Relaxed crystal structures

BaTiS3 (P63/mmc), relaxed in HSE06:
{"group": "P6_3/mmc", "cell": {"a": 6.767, "c": 5.853}, "sites": [["Ba", "2d", "1/3", "2/3", 0.75], ["Ti", "2a", 0, 0, 0], ["S", "6h", 0.1639, 0.3278, 0.25]]}

RaTiO3 (P63/mmc), relaxed in HSE06:
{"group": "P6_3/mmc", "cell": {"a": 5.928, "c": 5.078}, "sites": [["Ra", "2d", "1/3", "2/3", 0.75], ["Ti", "2a", 0, 0, 0], ["O", "6h", 0.1454, 0.2908, 0.25]]}

CaTiO3 (Cmcm), relaxed in HSE06:
{"group": "Cmcm", "cell": {"a": 2.983, "b": 10.032, "c": 7.294}, "sites": [["Ca", "4c", 0, 0.2604, 0.25], ["Ti", "4a", 0, 0, 0], ["O", "4c", 0, 0.9349, 0.25], ["O", "8f", 0, 0.6248, 0.0531]]}

BeTiO3 (Cmcm), relaxed in HSE06:
{"group": "Cmcm", "cell": {"a": 2.975, "b": 8.824, "c": 7.22}, "sites": [["Be", "4c", 0, 0.73, 0.25], ["Ti", "4a", 0, 0, 0], ["O", "4c", 0, 0.9029, 0.25], ["O", "8f", 0, 0.6281, 0.076]]}

BeTiO3 (R-3c), relaxed in HSE06:
{"group": "R-3c", "cell": {"a": 4.732, "c": 13.841}, "sites": [["Be", "6a", 0, 0, 0.25], ["Ti", "6b", 0, 0, 0], ["O", "18e", 0.3295, 0, 0.25]]}

CaTiO3 (R-3), relaxed in PBEsol:
{"group": "R-3", "cell": {"a": 5.265, "c": 14.91}, "sites": [["Ca", "6c", 0, 0, 0.1364], ["Ti", "6c", 0, 0, 0.3503], ["O", "18f", 0.0107, 0.3997, 0.9248]]}
